Relaxed structures: P21/c La2SiO5(10-1) on I4/mmm Ca4P2O(110)

2 cells of La2SiO5(10-1) on 3 of Ca4P2O(110), with [111] along [3-3-1]; the film is strained by +0.0% and −1.8% in the plane and +0.9% along its normal. The learned potential PET-MAD placed the film on the substrate, for up to three pairs of terminations. DFT then relaxed up to 6 Å on each side of the interface, with the rest of the substrate held and the rest of the film rigid, and the same atoms of each slab alone.

The interface (72 Ca, 48 La, 138 O, 36 P and 24 Si atoms), relaxed in r2SCAN+rVV10:
318
Lattice="-9.5097 -7.5041 0 9.5097 -7.5041 0 0 0 51.2" pbc="T T F"
Ca -8.337 -7.505 6.596
Ca -1.997 -7.505 6.596
Ca 4.343 -7.505 6.596
O -6.477 -7.513 7.795
O -0.137 -7.513 7.795
O 6.203 -7.513 7.795
P 0.123 -12.874 8.05
P -3.047 -5.37 8.05
P 3.293 -5.37 8.05
Ca -3.102 -12.461 8.11
Ca -6.265 -10.052 8.11
Ca 0.074 -10.052 8.11
P -3.046 -9.642 8.056
P 3.293 -9.642 8.056
Ca -6.272 -4.957 8.11
Ca 0.068 -4.957 8.11
Ca -3.095 -2.548 8.11
P 0.124 -2.138 8.056
Ca -4.618 -7.505 9.221
Ca 1.722 -7.505 9.221
Ca 8.061 -7.505 9.221
Ca -7.805 -7.508 9.612
Ca -1.466 -7.508 9.612
Ca 4.874 -7.508 9.612
O -3.181 -7.503 11.038
O 3.159 -7.503 11.038
O 9.499 -7.503 11.038
Ca -0.019 -12.44 11.081
Ca -3.19 -10.076 11.083
Ca 3.15 -10.076 11.083
P -6.295 -9.555 11.082
P 0.045 -9.555 11.082
P 6.385 -9.555 11.082
P -6.296 -5.455 11.079
P 0.044 -5.455 11.079
P 6.384 -5.455 11.079
Ca -3.189 -4.936 11.081
Ca 3.151 -4.936 11.081
Ca -0.02 -2.572 11.083
Ca -7.925 -7.504 12.621
Ca -4.755 -7.504 12.621
Ca -1.585 -7.504 12.621
Ca 1.585 -7.504 12.621
Ca 4.755 -7.504 12.621
Ca 7.925 -7.504 12.621
P 0 -12.967 14.206
Ca -3.17 -12.408 14.206
Ca 3.17 -12.408 14.206
Ca 0 -10.104 14.206
P -3.17 -9.545 14.206
P 3.17 -9.545 14.206
O -6.34 -7.504 14.206
O 0 -7.504 14.206
O 6.34 -7.504 14.206
P -3.17 -5.463 14.206
P 3.17 -5.463 14.206
Ca 0 -4.904 14.206
Ca -3.17 -2.6 14.206
Ca 3.17 -2.6 14.206
P 0 -2.041 14.206
Ca -7.925 -7.504 15.791
Ca -4.755 -7.504 15.791
Ca -1.585 -7.504 15.791
Ca 1.585 -7.504 15.791
Ca 4.755 -7.504 15.791
Ca 7.925 -7.504 15.791
Ca 0 -12.408 17.375
Ca -3.17 -10.104 17.375
Ca 3.17 -10.104 17.375
P -6.34 -9.545 17.375
P 0 -9.545 17.375
P 6.34 -9.545 17.375
O -3.17 -7.504 17.375
O 3.17 -7.504 17.375
P -6.34 -5.463 17.375
P 0 -5.463 17.375
P 6.34 -5.463 17.375
Ca -3.17 -4.904 17.375
Ca 3.17 -4.904 17.375
Ca 0 -2.6 17.375
O 0 0 17.375
Ca -7.925 -7.504 18.96
Ca -4.755 -7.504 18.96
Ca -1.585 -7.504 18.96
Ca 1.585 -7.504 18.96
Ca 4.755 -7.504 18.96
Ca 7.925 -7.504 18.96
Ca -3.199 -12.395 20.366
Ca 3.191 -12.385 20.446
P -3.173 -5.446 20.449
P 3.276 -5.445 20.417
Ca -0.142 -4.894 20.448
P 0.008 -12.968 20.511
P -3.035 -9.557 20.522
P 3.173 -9.483 20.517
O -6.323 -7.655 20.502
Ca 3.166 -2.648 20.518
P -0.013 -2.032 20.485
Ca 0.027 -10.061 20.562
Ca 6.21 -10.03 20.57
O -0.007 -7.393 20.589
O 6.311 -7.4 20.636
Ca -4.614 -7.657 21.955
Ca 8.048 -7.501 21.998
Ca 1.746 -7.222 22.007
Ca -7.75 -7.541 22.217
Ca -1.501 -7.477 22.321
Ca 4.865 -7.304 22.522
P -6.256 -5.349 23.28
Ca -3.265 -4.967 23.342
Ca 3.138 -10.016 23.417
Ca 0.3 -2.531 23.392
Ca 0.309 -12.539 23.453
P -6.234 -9.736 23.556
P 0.186 -9.679 23.608
P -0.266 -5.211 23.624
O 0.025 -0.15 23.625
P 6.137 -9.611 23.698
O -3.337 -7.47 23.777
O 2.977 -7.181 23.829
Ca -2.776 -9.914 23.931
P 6.674 -5.332 24.427
Ca 3.418 -4.973 24.38
Ca -5.364 -7.467 24.838
Ca 0.867 -7.287 24.947
Ca 7.916 -7.754 25.029
O -2.235 -9.584 26.292
O -1.342 -2.238 26.453
O 1.712 -5.912 26.559
O 3.966 -4.528 26.725
O 1.454 -12.891 26.76
La 5.599 -10.092 26.822
O -0.671 -7.251 26.78
O -5.452 -4.374 26.779
O -5.502 -8.026 27.016
La -0.486 -4.624 26.992
La -0.727 -11.723 27.053
O 4.136 -8.329 27.092
O 8.91 -7.249 27.052
Si -1.444 -8.558 27.335
La -4.303 -10.064 27.424
Si 2.616 -4.972 27.531
Si 2.636 -12.09 27.552
La 5.432 -6.411 27.626
Si -1.16 -1.151 27.662
La -7.765 -7.617 27.845
La 2.014 -8.215 27.886
La -4.152 -6.246 27.855
O -2.646 -4.48 27.86
O 1.73 -3.733 28.029
O -2.809 -11.915 28.093
O 2.024 -10.722 28.137
O -0.356 -9.518 28.108
O 6.864 -8.37 28.261
O -2.663 -8.131 28.354
O 3.156 -6.013 28.675
O -6.428 -5.707 28.713
O -0.086 -1.704 28.705
O -0.342 -12.314 29.499
O -0.36 -4.984 29.481
O -6.502 -8.906 29.803
O 5.445 -10.156 29.931
O -4.111 -10.099 29.883
O 3.014 -8.877 29.945
O 0.851 -7.406 30.015
O -8.463 -7.1 30.091
O 5.596 -6.387 30.058
O -3.974 -6.291 30.151
La 0.921 -10.277 30.405
La 1.017 -2.918 30.364
La -2.638 -11.958 30.506
La -2.545 -4.408 30.5
Si 0.181 -13.379 30.641
Si 0.187 -6.062 30.598
Si 4.108 -9.775 30.77
Si -5.446 -9.715 30.751
La 6.9 -8.241 30.843
La -2.622 -8.195 30.869
La 3.35 -6.593 31.006
La -6.207 -6.487 31.034
O -1.273 -10.077 31.276
O -1.225 -2.634 31.305
O -1.154 -13.853 31.447
O 3.378 -11.071 31.377
O 3.39 -3.539 31.357
O -1.136 -6.373 31.509
O 1.268 -5.201 31.48
O 1.152 -12.499 31.61
O -4.904 -8.611 31.835
O 4.606 -8.611 31.835
O 1.208 -9.693 32.774
O 1.208 -2.189 32.774
O -4.95 -5.756 33.035
O 4.56 -5.756 33.035
O -2.657 -11.87 33.079
O -2.657 -4.366 33.079
O -7.187 -7.222 33.233
O 2.322 -7.222 33.233
O -2.47 -8.185 33.317
O 7.04 -8.185 33.317
La 2.425 -11.771 33.625
La 2.425 -4.267 33.625
La -1.118 -10.089 33.735
La -1.118 -2.585 33.735
Si -7.829 -8.551 33.859
Si 1.681 -8.551 33.859
Si -3.947 -4.846 33.95
Si 5.562 -4.846 33.95
La -1.113 -13.854 34.07
La -1.113 -6.35 34.07
La -4.693 -7.995 34.201
La 4.817 -7.995 34.201
O 0.2 -11.942 34.508
O 0.2 -4.438 34.508
O -4.775 -11.138 34.591
O 4.735 -11.138 34.591
O 0.329 -8.23 34.718
O 0.329 -0.725 34.718
O -6.755 -9.344 34.801
O 2.755 -9.344 34.801
O -3.341 -5.908 35.039
O 6.169 -5.908 35.039
O 2.522 -12.39 35.994
O 2.522 -4.886 35.994
O -3.571 -8.956 36.237
O 5.939 -8.956 36.237
O -1.146 -10.072 36.312
O -1.146 -2.568 36.312
O -5.545 -7.153 36.435
O 3.965 -7.153 36.435
O -1.021 -13.869 36.529
O -1.021 -6.365 36.529
La -5.634 -10.304 36.832
La 3.876 -10.304 36.832
La 0.29 -11.952 36.961
La 0.29 -4.448 36.961
Si -6.379 -5.949 37.082
Si 3.13 -5.949 37.082
Si -2.497 -9.751 37.176
Si -2.497 -2.247 37.176
La 0.3 -8.213 37.295
La 0.3 -0.709 37.295
La -3.241 -6.532 37.407
La 6.268 -6.532 37.407
O 1.654 -10.118 37.717
O 1.654 -2.614 37.717
O -3.14 -11.081 37.8
O -3.14 -3.577 37.8
O -7.669 -6.438 37.949
O 1.841 -6.438 37.949
O -5.385 -5.038 38.004
O 4.125 -5.038 38.004
O -2.023 -8.611 38.262
O 7.487 -8.611 38.262
O -5.42 -9.693 39.2
O 4.089 -9.693 39.2
O -2.069 -13.26 39.462
O 0.224 -11.87 39.505
O -2.069 -5.756 39.462
O 0.224 -4.366 39.505
O 0.428 -8.191 39.737
O -4.233 -7.27 39.671
O 5.277 -7.27 39.671
O 0.428 -0.687 39.737
La -4.156 -4.253 40.034
La 5.354 -4.253 40.034
La 1.771 -10.086 40.159
La 1.771 -2.582 40.159
Si -4.911 -8.579 40.294
Si 4.599 -8.579 40.294
Si -1.064 -12.35 40.37
Si -1.064 -4.845 40.37
La -7.741 -6.351 40.502
La 1.769 -6.351 40.502
La -1.82 -8.044 40.654
La 7.69 -8.044 40.654
O 3.112 -11.95 40.918
O 3.112 -4.446 40.918
O -1.819 -11.084 40.997
O -1.819 -3.58 40.997
O -3.858 -9.44 41.189
O 5.652 -9.44 41.189
O -6.252 -8.184 41.151
O 3.257 -8.184 41.151
O -0.495 -13.433 41.468
O -0.495 -5.929 41.468
O -3.979 -4.902 42.362
O 5.53 -4.902 42.362
O 1.784 -10.078 42.687
O -0.629 -8.834 42.65
O 1.784 -2.574 42.687
O -0.629 -1.33 42.65
O -2.758 -7.318 42.878
O 6.752 -7.318 42.878
O -7.674 -6.288 42.966
O 1.835 -6.288 42.966
La 3.299 -11.919 43.283
La -2.65 -10.474 43.289
La 3.299 -4.415 43.283
La -2.65 -2.97 43.289
Si -3.513 -6.036 43.489
Si 5.997 -6.036 43.489
Si 0.447 -9.679 43.565
Si 0.448 -2.175 43.565
La -6.258 -8.242 43.669
La 3.252 -8.242 43.669
La -0.348 -13.965 43.763
La -0.348 -6.461 43.763
O -4.897 -10.096 43.984
O 4.613 -10.096 43.984
O -0.289 -11.018 44.062
O -0.289 -3.514 44.062
O -4.924 -6.366 44.226
O 4.586 -6.366 44.226
O -2.405 -12.72 44.343
O -2.405 -5.216 44.343
O 0.996 -8.538 44.609
O 0.996 -1.034 44.609

The strained slab of P21/c La2SiO5(10-1) alone (48 La, 120 O and 24 Si atoms), relaxed in r2SCAN+rVV10:
192
Lattice="-9.5097 -7.5041 0 9.5097 -7.5041 0 0 0 32" pbc="T T F"
O -1.845 -9.77 6.899
O -1.845 -2.266 6.899
O 1.549 -13.058 7.17
O 1.549 -5.554 7.17
O -5.428 -4.433 7.28
O 4.082 -4.432 7.28
O -0.54 -7.299 7.414
O 8.97 -7.299 7.414
O -5.458 -8.203 7.553
O 4.052 -8.203 7.553
La -0.484 -11.8 7.75
La -0.484 -4.296 7.75
La -4.1 -10.055 7.854
La 5.409 -10.055 7.854
Si -1.287 -8.622 7.935
Si -1.287 -1.118 7.935
Si 2.664 -12.244 8.024
Si 2.664 -4.739 8.024
La -7.716 -7.812 8.23
La 1.793 -7.812 8.23
La -4.155 -6.37 8.242
La 5.355 -6.37 8.242
O -2.684 -12.013 8.547
O -2.684 -4.509 8.547
O 1.931 -10.933 8.607
O 1.931 -3.429 8.607
O -2.619 -8.209 8.818
O 6.891 -8.208 8.818
O -0.212 -9.47 8.853
O -0.212 -1.965 8.853
O -6.4 -5.87 9.165
O 3.109 -5.87 9.165
O -0.32 -12.346 10.038
O -0.32 -4.842 10.038
O -4.101 -10.101 10.353
O 5.408 -10.101 10.353
O -6.505 -8.842 10.37
O 3.005 -8.842 10.37
O -8.594 -7.251 10.524
O 0.916 -7.251 10.524
O -3.96 -6.336 10.593
O 5.549 -6.336 10.593
La 0.992 -10.265 10.868
La 0.992 -2.761 10.868
La -2.607 -11.938 11.019
La -2.607 -4.434 11.019
Si 0.201 -13.457 11.138
Si 0.201 -5.953 11.138
Si -5.431 -9.715 11.236
Si 4.079 -9.715 11.236
La -2.604 -8.2 11.351
La 6.905 -8.2 11.351
La -6.199 -6.554 11.492
La 3.311 -6.554 11.492
O 3.394 -11.034 11.844
O -1.255 -10.085 11.78
O 3.394 -3.53 11.844
O -1.255 -2.58 11.78
O -1.146 -13.836 11.98
O -1.146 -6.332 11.98
O 1.245 -12.604 12.053
O 1.246 -5.1 12.053
O -4.891 -8.604 12.325
O 4.619 -8.604 12.325
O 1.221 -9.686 13.263
O 1.221 -2.182 13.263
O -4.937 -5.749 13.524
O 4.573 -5.749 13.524
O -2.644 -11.863 13.568
O -2.644 -4.359 13.568
O -7.174 -7.215 13.722
O 2.335 -7.215 13.722
O -2.456 -8.178 13.806
O 7.053 -8.178 13.806
La 2.438 -11.764 14.114
La 2.438 -4.26 14.114
La -1.105 -10.082 14.224
La -1.105 -2.578 14.224
Si -7.816 -8.544 14.348
Si 1.694 -8.544 14.348
Si -3.934 -4.839 14.439
Si 5.576 -4.839 14.439
La -1.1 -13.847 14.559
La -1.1 -6.343 14.559
La -4.679 -7.988 14.69
La 4.83 -7.988 14.69
O 0.213 -11.935 14.997
O 0.213 -4.431 14.997
O -4.761 -11.131 15.081
O 4.748 -11.131 15.081
O 0.342 -8.223 15.208
O 0.342 -0.719 15.208
O -6.742 -9.337 15.291
O 2.768 -9.337 15.291
O -3.328 -5.901 15.528
O 6.182 -5.901 15.528
O 2.535 -12.383 16.483
O 2.535 -4.879 16.483
O -3.558 -8.949 16.727
O 5.952 -8.949 16.727
O -1.133 -10.065 16.801
O -1.133 -2.561 16.801
O -5.532 -7.146 16.924
O 3.978 -7.146 16.924
O -1.008 -13.863 17.019
O -1.008 -6.358 17.019
La -5.621 -10.297 17.322
La 3.889 -10.297 17.322
La 0.303 -11.945 17.451
La 0.303 -4.441 17.451
Si -6.366 -5.942 17.572
Si 3.144 -5.942 17.572
Si -2.484 -9.745 17.665
Si -2.484 -2.24 17.665
La 0.314 -8.206 17.785
La 0.313 -0.702 17.785
La -3.228 -6.526 17.896
La 6.282 -6.526 17.896
O 1.667 -10.111 18.206
O 1.667 -2.607 18.206
O -3.127 -11.074 18.289
O -3.127 -3.57 18.289
O -7.656 -6.431 18.438
O 1.854 -6.431 18.438
O -5.372 -5.031 18.493
O 4.138 -5.031 18.493
O -2.01 -8.604 18.751
O 7.5 -8.604 18.751
O -5.407 -9.686 19.69
O 4.102 -9.686 19.69
O -2.056 -13.253 19.951
O 0.237 -11.863 19.995
O -2.056 -5.749 19.951
O 0.237 -4.359 19.995
O 0.441 -8.184 20.227
O -4.22 -7.263 20.16
O 5.29 -7.263 20.16
O 0.441 -0.68 20.227
La -4.143 -4.246 20.523
La 5.367 -4.246 20.523
La 1.784 -10.079 20.648
La 1.784 -2.575 20.648
Si -4.898 -8.572 20.783
Si 4.612 -8.572 20.783
Si -1.051 -12.343 20.859
Si -1.051 -4.838 20.859
La -7.728 -6.345 20.991
La 1.782 -6.344 20.991
La -1.807 -8.037 21.143
La 7.703 -8.037 21.143
O 3.126 -11.943 21.408
O 3.126 -4.439 21.408
O -1.806 -11.077 21.486
O -1.806 -3.573 21.486
O -6.239 -8.177 21.641
O 3.271 -8.177 21.641
O -3.845 -9.433 21.679
O 5.665 -9.433 21.679
O -0.482 -13.426 21.957
O -0.482 -5.922 21.957
O -3.966 -4.895 22.851
O 5.543 -4.895 22.851
O -0.616 -8.827 23.139
O -0.616 -1.323 23.139
O 1.797 -10.071 23.176
O 1.797 -2.567 23.176
O -2.745 -7.311 23.367
O 6.765 -7.311 23.367
O -7.661 -6.281 23.456
O 1.848 -6.281 23.456
La 3.312 -11.912 23.772
La -2.637 -10.467 23.779
La 3.312 -4.408 23.772
La -2.637 -2.963 23.779
Si -3.499 -6.029 23.978
Si 6.01 -6.029 23.978
Si 0.461 -9.672 24.054
Si 0.461 -2.168 24.054
La -6.244 -8.236 24.158
La 3.265 -8.236 24.158
La -0.335 -13.959 24.252
La -0.335 -6.454 24.252
O -4.884 -10.089 24.474
O 4.626 -10.089 24.474
O -0.276 -11.011 24.551
O -0.276 -3.507 24.551
O -4.911 -6.359 24.715
O 4.599 -6.359 24.715
O -2.392 -12.713 24.832
O -2.392 -5.209 24.832
O 1.009 -8.531 25.098
O 1.009 -1.027 25.098
